Relaxed structures from a DFT study of an O vacancy near the interface of GeO2 on Ge(001)

They can include metastable forms and reference structures, such as a clean host or a free molecule. Learned potentials proposed many of the starting structures, and made any amorphous part.

A periodic cell (Ge124H6O62), relaxed in r2SCAN:
192
Lattice="11.3532 0 0 0 11.3532 0 0.4811 -0.3806 28.5721" pbc="T T T"
H 4.252 9.438 0.046
O 5.184 4.655 0.066
O 1.165 1.027 0.161
O 5.856 0.537 0.532
O 3.147 2.828 0.839
O 8.624 8.18 0.802
H 11.179 5.49 1.101
Ge 7.262 1.344 1.277
Ge 2.129 7.435 1.336
Ge 9.798 9.428 1.3
Ge 4.358 3.986 1.484
Ge 3.898 9.215 1.5
Ge 2.002 1.673 1.592
Ge 10.246 4.387 1.6
Ge 7.467 7.058 1.599
Ge 8.66 11.176 2.627
Ge 3.045 5.618 2.744
Ge 0.24 8.377 2.654
Ge 5.959 2.738 2.827
Ge 5.787 8.349 2.814
Ge 3.092 11.174 2.784
Ge 0.225 2.788 2.857
Ge 8.738 5.592 3.043
Ge 10.096 1.254 4.107
Ge 4.544 1.246 4.2
Ge 1.634 4.229 4.235
Ge 7.239 9.847 4.151
Ge 1.542 9.859 4.177
Ge 7.281 4.138 4.323
Ge 4.458 6.919 4.272
Ge 10.248 7.035 4.266
Ge 3.074 2.723 5.564
Ge 8.734 2.675 5.618
Ge 3 8.408 5.589
Ge 8.717 8.453 5.571
Ge 0.138 11.247 5.609
Ge 5.854 5.542 5.714
Ge 0.244 5.594 5.702
Ge 5.909 11.228 5.671
Ge 1.607 1.325 6.978
Ge 10.143 4.128 7.033
Ge 7.314 7.018 7.015
Ge 4.439 9.808 7.026
Ge 7.32 1.296 7.078
Ge 4.438 4.108 7.086
Ge 1.643 7.009 7.095
Ge 10.095 9.84 7.061
Ge 3.012 -0.102 8.404
Ge 0.215 2.722 8.447
Ge 8.709 5.573 8.415
Ge 5.876 8.403 8.448
Ge 8.71 -0.109 8.513
Ge 5.882 2.707 8.477
Ge 3.041 5.559 8.499
Ge 0.177 8.411 8.464
Ge 7.299 4.172 9.849
Ge 1.618 9.834 9.847
Ge 4.421 1.294 9.856
Ge 10.159 1.314 9.894
Ge 1.605 4.134 9.902
Ge 4.482 6.981 9.893
Ge 10.105 6.973 9.869
Ge 7.265 9.821 9.905
Ge 0.222 -0.131 11.291
Ge 5.8 -0.122 11.289
Ge 3.039 2.711 11.31
Ge 8.735 2.784 11.255
Ge 5.88 5.544 11.306
Ge 11.52 5.559 11.289
Ge 3.046 8.43 11.267
Ge 8.689 8.385 11.304
Ge 7.229 1.389 12.575
Ge 1.61 7.003 12.643
Ge 1.647 1.254 12.728
Ge 4.443 4.149 12.74
Ge 7.266 6.967 12.736
Ge 10.146 9.803 12.693
Ge 10.128 4.157 12.753
Ge 4.407 9.828 12.774
Ge 8.637 -0.044 13.899
Ge 5.876 2.719 14.138
Ge 11.587 2.679 14.094
Ge 2.984 5.598 14.091
Ge 0.248 8.377 14.132
Ge 8.709 5.601 14.172
Ge 5.809 8.365 14.153
Ge 3.01 -0.127 14.273
Ge 7.323 9.861 15.338
Ge 10.075 1.241 15.378
Ge 1.64 4.117 15.501
Ge 4.546 1.255 15.636
Ge 7.273 4.169 15.561
Ge 4.293 7.023 15.614
Ge 10.205 6.962 15.587
Ge 1.57 9.77 15.723
Ge 9.181 8.944 16.589
Ge 10.908 10.765 16.73
Ge 8.941 2.871 16.78
Ge 3.364 3.02 16.889
Ge 11.364 5.246 16.916
Ge 5.653 5.46 16.878
Ge 6.014 11.121 16.926
O 10.094 4.082 17.313
Ge 2.955 8.383 17.269
O 4.521 4.232 17.504
H 6.899 0.621 17.831
O 6.386 6.428 18.179
O 8.415 8.829 18.193
O 8.441 2.153 18.326
H 0.592 5.551 18.273
O 10.847 0.154 18.359
O 2.6 2.406 18.369
Ge 4.667 9.729 18.415
O 2.09 7.343 18.493
O 10.662 7.432 19.291
O 3.887 11.051 19.307
O 6.759 3.923 19.588
O 5.508 8.742 19.628
O 1.13 9.63 19.567
Ge 6.355 7.219 19.747
Ge 0.965 7.893 19.744
Ge 9.209 8.36 19.68
Ge 8.254 3.014 19.828
Ge 11.139 10.706 19.877
Ge 2.642 2.983 20.013
O 9.669 3.945 20.197
O 3.842 4.227 20.244
O 1.11 3.712 20.359
O 7.955 7.446 20.448
O 9.766 9.805 20.508
Ge 5.501 4.417 20.723
O 5.623 6.145 20.937
Ge 3.951 0.244 20.954
O 11.659 0.575 20.978
O 2.958 1.674 21.124
O 8.034 1.901 21.153
O 5.619 0.619 21.334
Ge 11.007 3.831 21.314
O 1.265 7.447 21.393
O 3.368 10.375 22.031
Ge 6.562 1.87 22.094
O 5.776 3.447 22.164
O 10.955 5.295 22.177
O 5.49 8.489 22.505
Ge 11.299 0.956 22.633
O 10.841 2.628 22.579
Ge 11.646 6.787 22.747
O 10.118 -0.124 23.256
Ge 4.314 9.549 23.251
O 10.261 7.596 23.375
O 7.456 6.404 23.46
Ge 5.927 7.144 23.593
O 1.373 0.838 23.686
O 7.022 1.485 23.713
O 4.431 6.149 23.721
H 4.154 3.189 23.876
O 1.524 6.367 23.941
O 3.861 2.275 24.013
O 3.087 8.7 24.162
O 5.024 10.814 24.246
Ge 2.219 2.089 24.505
Ge 9.094 6.442 24.479
Ge 3.065 6.974 24.477
Ge 6.607 0.064 24.629
O 7.929 10.266 24.579
O 1.312 3.574 24.825
Ge 9.584 10.827 24.885
O 5.754 8.088 25.1
O 10.643 9.559 25.459
H 9.604 0.672 25.819
O 8.552 7.701 25.819
O 3.152 6.636 26.214
O 6.516 0.672 26.273
O 2.093 1.717 26.315
Ge 6.943 7.949 26.362
Ge 0.906 3.453 26.52
O 1.727 10.104 26.648
O 10.706 2.826 26.92
Ge 11.557 9.222 26.88
O 0.561 7.509 27.04
O 6.367 6.517 27.238
Ge 2.466 0.177 27.281
O 6.619 9.371 27.391
O 4.141 -0.193 27.455
O 1.438 4.758 27.506
Ge 1.97 6.521 27.489
Ge 5.9 10.965 27.503
O 8.324 4.334 27.576
Ge 9.514 3.216 28.242
Ge 7.054 5.346 28.328
O 10.778 9.793 28.342
O 8.707 1.669 28.527

A periodic cell (Ge124H6O62, charge -1, net moment 1 μB), relaxed in r2SCAN:
192
Lattice="11.3532 0 0 0 11.3532 0 0.4811 -0.3806 28.5721" pbc="T T T"
O 5.048 4.818 0.089
H 4.491 9.146 0.133
O 5.858 0.542 0.608
O 3.162 2.858 0.808
O 8.581 8.199 0.853
H 11.127 5.487 1.158
Ge 7.248 1.377 1.333
Ge 2.057 7.479 1.296
Ge 9.744 9.466 1.322
Ge 1.983 1.648 1.389
Ge 4.304 4.047 1.494
Ge 3.906 9.153 1.524
Ge 10.167 4.385 1.593
Ge 7.421 7.079 1.645
Ge 0.197 2.745 2.744
Ge 2.96 5.653 2.735
Ge 0.205 8.413 2.655
Ge 3.073 11.186 2.681
Ge 8.618 11.191 2.673
Ge 5.923 2.795 2.829
Ge 5.751 8.334 2.903
Ge 8.702 5.601 3.063
Ge 10.089 1.265 4.097
Ge 1.533 9.895 4.143
Ge 4.492 1.266 4.151
Ge 1.573 4.199 4.178
Ge 7.202 9.856 4.188
Ge 7.246 4.16 4.347
Ge 4.4 6.895 4.303
Ge 10.214 7.058 4.261
Ge 3.031 2.733 5.535
Ge 8.716 2.687 5.61
Ge 2.964 8.429 5.581
Ge 8.692 8.466 5.586
Ge 0.13 11.264 5.599
Ge 5.811 5.541 5.742
Ge 0.207 5.585 5.668
Ge 5.854 11.258 5.656
Ge 1.579 1.346 6.974
Ge 10.11 4.147 7.029
Ge 7.278 7.034 7.019
Ge 4.402 9.829 7.02
Ge 7.288 1.309 7.063
Ge 4.394 4.101 7.087
Ge 1.605 7.01 7.07
Ge 10.08 9.856 7.055
Ge 2.982 -0.082 8.401
Ge 0.188 2.745 8.443
Ge 8.677 5.59 8.415
Ge 5.845 8.428 8.446
Ge 8.683 -0.094 8.501
Ge 5.853 2.714 8.474
Ge 3.007 5.574 8.489
Ge 0.15 8.416 8.455
Ge 7.268 4.187 9.843
Ge 1.592 9.846 9.835
Ge 4.394 1.306 9.857
Ge 10.13 1.333 9.884
Ge 1.576 4.155 9.902
Ge 4.451 7 9.884
Ge 10.075 6.99 9.868
Ge 7.241 9.84 9.902
Ge 8.71 2.803 11.248
Ge 0.198 -0.114 11.279
Ge 5.777 -0.105 11.29
Ge 3.017 2.733 11.308
Ge 5.854 5.565 11.297
Ge 11.492 5.581 11.29
Ge 8.664 8.405 11.306
Ge 3.021 8.451 11.262
Ge 7.208 1.409 12.572
Ge 1.585 7.03 12.641
Ge 1.621 1.275 12.722
Ge 4.424 4.171 12.738
Ge 7.237 6.984 12.734
Ge 10.13 9.826 12.69
Ge 10.101 4.175 12.75
Ge 4.383 9.847 12.773
Ge 8.625 -0.018 13.893
Ge 5.863 2.743 14.138
Ge 11.562 2.699 14.093
Ge 2.962 5.625 14.082
Ge 11.584 8.406 14.137
Ge 8.683 5.617 14.171
Ge 5.782 8.383 14.152
Ge 2.99 -0.098 14.272
Ge 7.316 9.875 15.318
Ge 10.053 1.264 15.387
Ge 1.624 4.14 15.488
Ge 4.533 1.283 15.633
Ge 7.265 4.181 15.575
Ge 4.265 7.043 15.616
Ge 10.183 6.979 15.578
Ge 1.555 9.806 15.734
Ge 9.164 8.958 16.587
Ge 10.88 10.783 16.739
Ge 8.938 2.892 16.817
Ge 6.029 -0.201 16.897
Ge 3.348 3.054 16.883
Ge 11.357 5.278 16.91
Ge 5.638 5.482 16.87
O 10.107 4.1 17.33
Ge 2.957 8.439 17.279
O 4.492 4.274 17.51
H 6.924 0.657 17.788
O 6.392 6.47 18.14
H 0.595 5.652 18.247
O 8.402 8.856 18.192
O 2.545 2.45 18.334
O 10.753 0.18 18.354
O 8.441 2.166 18.357
Ge 4.71 9.755 18.392
O 2.083 7.49 18.558
O 10.691 7.548 19.309
O 3.942 11.093 19.254
O 6.756 3.936 19.578
O 5.536 8.772 19.617
Ge 6.352 7.229 19.728
Ge 9.193 8.402 19.689
O 1.079 9.803 19.674
Ge 0.968 8.056 19.811
Ge 8.237 3.015 19.871
Ge 11.026 10.821 19.924
Ge 2.587 2.967 20.005
O 9.645 3.96 20.207
O 1.097 3.789 20.314
O 3.857 4.123 20.277
O 7.957 7.435 20.427
O 9.681 9.859 20.535
Ge 5.504 4.426 20.724
Ge 3.912 0.263 20.914
O 5.559 6.162 20.87
O 11.357 0.79 20.972
O 2.748 1.554 21.005
O 8.002 1.919 21.207
O 5.534 0.786 21.296
Ge 11.012 3.949 21.295
O 1.307 7.632 21.453
O 3.391 10.307 21.918
O 10.938 5.523 21.952
Ge 6.521 1.939 22.154
O 5.876 3.574 22.206
O 5.523 8.467 22.541
Ge 11.23 1.141 22.681
O 10.921 2.856 22.655
Ge 11.732 6.841 22.769
Ge 4.304 9.538 23.193
O 9.96 0.173 23.327
O 1.317 0.84 23.627
O 3.635 2.499 23.565
O 7.542 6.506 23.555
O 10.427 7.644 23.551
Ge 6.013 7.232 23.732
O 6.929 1.526 23.779
H 4.005 3.346 23.848
O 1.662 6.255 23.831
O 4.554 6.202 23.923
O 3.102 8.699 24.142
O 4.989 10.861 24.113
Ge 3.092 6.981 24.525
Ge 2.324 1.921 24.552
Ge 9.21 6.464 24.564
Ge 6.527 0.075 24.665
O 7.91 10.35 24.657
Ge 9.509 -0.29 24.962
O 1.44 3.272 25.23
O 5.915 8.274 25.18
O 10.708 9.903 25.491
H 9.425 0.881 25.918
O 3.004 0.976 25.851
O 8.724 7.756 25.887
O 6.347 0.627 26.322
O 3.034 6.758 26.271
Ge 7.115 8.017 26.424
O 1.797 9.782 26.832
O 10.516 2.974 26.869
Ge 0.913 3.365 26.921
Ge 11.462 9.286 26.912
O 11.661 7.554 27.036
Ge 2.706 -0.13 27.137
O 6.43 6.578 27.199
O 1.068 5.027 27.485
Ge 1.765 6.638 27.472
O 6.923 9.391 27.53
O 8.169 4.321 27.626
Ge 5.979 10.862 27.601
O 4.244 10.644 27.699
Ge 9.424 3.245 28.226
O 1.81 0.681 28.424
Ge 6.986 5.411 28.36
O 10.677 9.875 28.374
O 8.664 1.674 28.565

A periodic cell (Ge124H6O62, charge -1, net moment 1 μB), relaxed in r2SCAN:
192
Lattice="11.3532 0 0 0 11.3532 0 0.4811 -0.3806 28.5721" pbc="T T T"
O 5.081 4.8 0.111
H 4.491 9.164 0.142
O 5.853 0.483 0.631
O 3.222 2.803 0.831
O 8.595 8.23 0.825
H 11.193 5.422 1.053
Ge 7.252 1.356 1.318
Ge 2.064 7.436 1.269
Ge 9.784 9.465 1.345
Ge 1.997 1.643 1.41
Ge 4.322 4.027 1.51
Ge 10.211 4.341 1.496
Ge 3.905 9.131 1.533
Ge 7.47 7.084 1.645
Ge 0.213 2.749 2.739
Ge 2.972 5.639 2.736
Ge 0.236 8.383 2.662
Ge 3.086 11.171 2.689
Ge 8.635 11.187 2.677
Ge 5.946 2.778 2.833
Ge 5.775 8.322 2.893
Ge 8.773 5.567 3.006
Ge 10.114 1.262 4.093
Ge 1.554 9.878 4.146
Ge 4.513 1.249 4.154
Ge 1.59 4.188 4.181
Ge 7.221 9.846 4.187
Ge 7.292 4.16 4.317
Ge 4.425 6.879 4.294
Ge 10.235 7.032 4.254
Ge 3.052 2.722 5.532
Ge 8.741 2.684 5.603
Ge 2.989 8.414 5.577
Ge 8.713 8.448 5.576
Ge 0.149 11.252 5.595
Ge 5.846 5.527 5.725
Ge 0.23 5.574 5.672
Ge 5.875 11.247 5.659
Ge 1.598 1.335 6.971
Ge 10.131 4.138 7.031
Ge 7.298 7.023 7.015
Ge 4.422 9.818 7.019
Ge 10.098 9.843 7.048
Ge 7.311 1.304 7.057
Ge 4.422 4.092 7.076
Ge 1.628 7 7.069
Ge 3.001 -0.09 8.399
Ge 0.207 2.734 8.443
Ge 8.697 5.583 8.414
Ge 5.864 8.418 8.443
Ge 8.703 -0.102 8.495
Ge 5.873 2.706 8.47
Ge 3.033 5.564 8.483
Ge 0.171 8.408 8.451
Ge 7.285 4.181 9.84
Ge 1.608 9.841 9.833
Ge 4.414 1.3 9.855
Ge 10.146 1.325 9.883
Ge 1.598 4.147 9.897
Ge 4.469 6.993 9.882
Ge 10.094 6.984 9.866
Ge 7.259 9.834 9.898
Ge 8.723 2.796 11.247
Ge 0.214 -0.121 11.279
Ge 5.796 -0.11 11.29
Ge 3.034 2.726 11.308
Ge 5.87 5.558 11.295
Ge 11.511 5.573 11.287
Ge 3.037 8.448 11.259
Ge 8.683 8.401 11.303
Ge 7.221 1.407 12.578
Ge 1.598 7.028 12.636
Ge 1.635 1.268 12.721
Ge 4.438 4.168 12.737
Ge 10.116 4.168 12.747
Ge 7.254 6.979 12.729
Ge 10.142 9.823 12.691
Ge 4.397 9.846 12.771
Ge 8.642 -0.017 13.898
Ge 5.87 2.74 14.144
Ge 11.573 2.691 14.091
Ge 2.976 5.626 14.077
Ge 0.241 8.399 14.136
Ge 5.799 8.381 14.145
Ge 8.696 5.611 14.168
Ge 3.003 -0.101 14.274
Ge 7.321 9.879 15.315
Ge 10.069 1.262 15.401
Ge 1.631 4.143 15.476
Ge 4.532 1.287 15.646
Ge 7.276 4.178 15.576
Ge 4.283 7.044 15.611
Ge 10.191 6.973 15.578
Ge 1.564 9.8 15.73
Ge 9.174 8.962 16.572
Ge 8.946 2.89 16.823
Ge 10.896 10.777 16.753
Ge 6.032 -0.198 16.899
Ge 3.341 3.069 16.889
Ge 11.364 5.268 16.906
Ge 5.648 5.48 16.869
O 10.117 4.091 17.348
Ge 2.97 8.434 17.269
O 4.498 4.278 17.516
H 6.927 0.652 17.797
H 0.614 5.628 18.242
O 6.398 6.465 18.153
O 8.408 8.867 18.183
O 2.491 2.526 18.345
O 10.78 0.141 18.389
O 8.439 2.158 18.363
Ge 4.702 9.77 18.394
O 2.098 7.463 18.543
O 3.935 -0.245 19.263
O 10.69 7.52 19.295
O 6.737 3.935 19.571
O 5.54 8.786 19.617
Ge 6.358 7.247 19.722
Ge 9.205 8.4 19.663
O 1.106 9.752 19.727
Ge 0.974 8.007 19.788
Ge 8.211 3.004 19.873
Ge 2.567 3.02 20.018
Ge 11.062 10.79 19.959
O 9.625 3.947 20.213
O 3.84 4.179 20.279
O 1.096 3.855 20.407
O 7.965 7.457 20.429
O 9.714 9.818 20.564
Ge 5.494 4.45 20.714
Ge 3.886 0.295 20.917
O 5.592 6.185 20.895
O 11.403 0.746 21.014
O 2.736 1.595 20.997
O 7.963 1.927 21.221
O 5.505 0.801 21.331
Ge 10.966 3.907 21.327
O 1.302 7.505 21.418
O 3.355 10.345 21.928
O 10.822 5.467 22.05
Ge 6.482 1.971 22.172
O 5.87 3.618 22.205
O 5.491 8.512 22.513
Ge 11.289 1.108 22.729
O 10.853 2.8 22.662
Ge 0.444 6.705 22.752
Ge 4.267 9.575 23.195
O 10.023 0.116 23.367
O 7.577 6.651 23.42
O 3.641 2.533 23.579
O 1.367 0.867 23.68
Ge 5.952 7.244 23.656
O 10.606 7.608 23.653
O 6.884 1.581 23.805
H 3.982 3.409 23.797
O 1.722 6.178 23.814
O 4.565 6.173 23.89
Ge 8.878 7.842 24.029
O 3.086 8.659 24.091
O 4.972 10.848 24.159
Ge 2.299 2.056 24.612
Ge 3.108 6.962 24.552
Ge 6.479 0.145 24.708
O 7.901 10.46 24.694
Ge 9.51 -0.179 25.023
O 5.913 8.234 25.133
O 1.391 3.381 25.151
O 10.458 9.819 25.601
Ge 11.332 4.351 25.837
O 8.642 7.683 25.808
H 9.51 1.038 25.918
O 3.082 1.143 25.892
O 3.036 6.816 26.283
O 6.315 0.663 26.368
Ge 7.035 7.981 26.447
O 1.711 10.024 26.579
O 10.518 2.902 26.799
Ge 11.486 9.367 26.933
O 11.716 7.649 27.049
Ge 2.693 -0.001 27.11
O 6.433 6.547 27.224
O 1.026 4.983 27.337
Ge 1.713 6.553 27.451
O 6.892 9.397 27.473
O 8.202 4.317 27.634
Ge 5.924 10.864 27.617
O 4.194 10.621 27.651
Ge 9.467 3.171 28.137
Ge 7.025 5.376 28.393
O 10.772 9.925 28.441
O 1.806 0.666 28.467
O 8.634 1.634 28.526

A periodic cell (Ge124H6O62, charge -2), relaxed in r2SCAN:
192
Lattice="11.3532 0 0 0 11.3532 0 0.4811 -0.3806 28.5721" pbc="T T T"
O 5.075 4.772 0.147
H 4.579 9.233 0.261
H 10.316 6.412 0.533
O 5.819 0.452 0.604
O 3.189 2.845 0.844
O 10.949 5.743 0.843
O 8.705 8.094 0.891
Ge 2.083 7.416 1.184
Ge 7.202 1.316 1.308
Ge 2.01 1.637 1.422
Ge 9.831 9.42 1.357
Ge 4.295 4.048 1.562
Ge 10.055 4.331 1.562
Ge 3.898 9.124 1.607
Ge 7.436 7.081 1.687
Ge 0.24 2.808 2.724
Ge 0.299 8.352 2.667
Ge 3.103 11.185 2.722
Ge 8.649 11.176 2.652
Ge 5.924 2.762 2.848
Ge 2.975 5.707 2.767
Ge 5.794 8.374 2.939
Ge 8.682 5.573 3.109
Ge 10.109 1.3 4.069
Ge 4.496 1.263 4.191
Ge 1.612 4.23 4.197
Ge 1.543 9.893 4.156
Ge 7.253 9.869 4.217
Ge 4.453 6.897 4.323
Ge 10.237 7.053 4.256
Ge 7.236 4.128 4.384
Ge 0.147 -0.063 5.589
Ge 3.043 2.744 5.558
Ge 8.737 2.681 5.623
Ge 2.992 8.435 5.579
Ge 8.727 8.46 5.598
Ge 0.221 5.592 5.681
Ge 5.879 11.26 5.676
Ge 5.832 5.54 5.777
Ge 1.588 1.356 6.989
Ge 10.128 4.15 7.039
Ge 7.304 7.037 7.037
Ge 4.421 9.828 7.03
Ge 7.307 1.311 7.082
Ge 4.402 4.11 7.114
Ge 1.628 7.021 7.073
Ge 10.105 9.872 7.054
Ge 2.998 -0.076 8.405
Ge 8.701 5.597 8.427
Ge 8.702 -0.093 8.512
Ge 5.869 2.722 8.487
Ge 0.202 2.754 8.458
Ge 3.019 5.588 8.504
Ge 0.177 8.434 8.455
Ge 5.859 8.428 8.457
Ge 1.612 9.857 9.845
Ge 4.407 1.312 9.863
Ge 10.143 1.341 9.896
Ge 1.586 4.17 9.913
Ge 7.283 4.198 9.851
Ge 4.462 7.011 9.899
Ge 10.099 7.004 9.87
Ge 7.253 9.845 9.91
Ge 0.214 -0.105 11.285
Ge 5.789 -0.097 11.297
Ge 3.027 2.742 11.31
Ge 8.721 2.815 11.258
Ge 5.866 5.572 11.305
Ge 11.507 5.598 11.303
Ge 8.679 8.411 11.306
Ge 3.033 8.464 11.278
Ge 7.213 1.424 12.577
Ge 1.631 1.289 12.728
Ge 4.428 4.181 12.74
Ge 1.592 7.046 12.657
Ge 7.253 6.991 12.736
Ge 10.14 9.834 12.688
Ge 10.111 4.191 12.758
Ge 4.392 9.862 12.783
Ge 8.638 -0.005 13.884
Ge 11.57 2.713 14.098
Ge 5.859 2.752 14.141
Ge 2.967 5.634 14.087
Ge 5.795 8.392 14.147
Ge 11.582 8.418 14.15
Ge 8.694 5.632 14.182
Ge 2.997 -0.08 14.277
Ge 7.327 9.889 15.302
Ge 10.058 1.275 15.385
Ge 1.625 4.155 15.498
Ge 4.532 1.297 15.647
Ge 7.259 4.195 15.567
Ge 10.187 6.994 15.604
Ge 4.275 7.056 15.61
Ge 1.552 9.829 15.73
Ge 9.164 8.986 16.588
Ge 8.917 2.892 16.8
Ge 10.884 10.808 16.756
Ge 6.032 -0.202 16.884
Ge 3.343 3.07 16.898
Ge 11.349 5.275 16.928
Ge 5.64 5.495 16.869
O 10.079 4.104 17.311
Ge 2.949 8.447 17.25
O 4.499 4.285 17.513
H 6.914 0.638 17.8
O 6.398 6.474 18.146
O 8.366 8.917 18.183
O 8.398 2.151 18.33
H 0.57 5.597 18.287
O 10.76 0.209 18.375
O 2.506 2.511 18.352
Ge 4.698 9.761 18.364
O 2.052 7.478 18.503
O 3.96 -0.22 19.206
O 10.646 7.574 19.227
O 6.805 3.967 19.606
O 5.509 8.778 19.602
O 1.077 9.792 19.64
Ge 6.342 7.245 19.725
Ge 0.928 8.046 19.742
Ge 9.169 8.437 19.663
Ge 8.249 2.981 19.86
Ge 11.043 10.828 19.934
Ge 2.613 2.991 20.031
O 9.728 3.83 20.137
O 3.906 4.126 20.259
O 1.161 3.835 20.439
O 7.948 7.466 20.416
O 9.693 9.864 20.536
Ge 5.538 4.434 20.745
Ge 3.932 0.273 20.876
O 5.575 6.172 20.879
O 11.397 0.76 21.017
O 2.775 1.563 21.005
O 8.012 1.909 21.215
O 5.551 0.794 21.27
Ge 11.009 3.885 21.32
O 1.214 7.583 21.38
O 3.412 10.294 21.839
O 10.816 5.46 21.959
Ge 6.528 1.929 22.162
O 5.892 3.566 22.221
O 5.555 8.482 22.482
Ge 11.236 1.089 22.735
O 10.869 2.802 22.684
Ge 11.657 6.796 22.703
Ge 4.306 9.527 23.129
O 9.977 0.093 23.358
O 7.502 6.443 23.439
O 10.35 7.587 23.505
O 3.54 2.582 23.625
Ge 5.975 7.186 23.631
O 1.321 0.836 23.683
O 1.619 6.206 23.708
O 4.507 6.169 23.744
O 6.92 1.499 23.784
H 3.896 3.434 23.905
O 3.06 8.661 23.975
O 4.97 10.835 24.083
Ge 3.057 6.953 24.398
Ge 9.124 6.41 24.465
Ge 2.241 1.99 24.639
O 7.875 10.307 24.629
Ge 6.503 0.044 24.666
Ge 9.492 10.962 24.987
O 5.85 8.166 25.114
O 1.292 3.293 25.243
O 10.561 9.706 25.531
O 8.617 7.595 25.828
H 9.431 0.786 25.941
O 2.999 1.081 25.918
Ge 11.35 4.311 25.947
O 2.954 6.771 26.11
O 6.314 0.582 26.32
Ge 7.024 7.934 26.387
O 1.719 9.889 26.651
O 10.477 2.974 26.869
Ge 11.481 9.199 26.916
Ge 2.662 -0.1 27.134
O 11.688 7.487 27.086
Ge 1.658 6.214 27.238
O 6.339 6.553 27.242
O 6.901 9.351 27.438
O 8.166 4.378 27.622
O 4.192 10.572 27.629
Ge 5.923 10.8 27.587
Ge 9.334 3.169 28.179
Ge 6.963 5.416 28.405
O 10.738 9.819 28.397
O 1.815 0.63 28.489
O 8.518 1.621 28.473
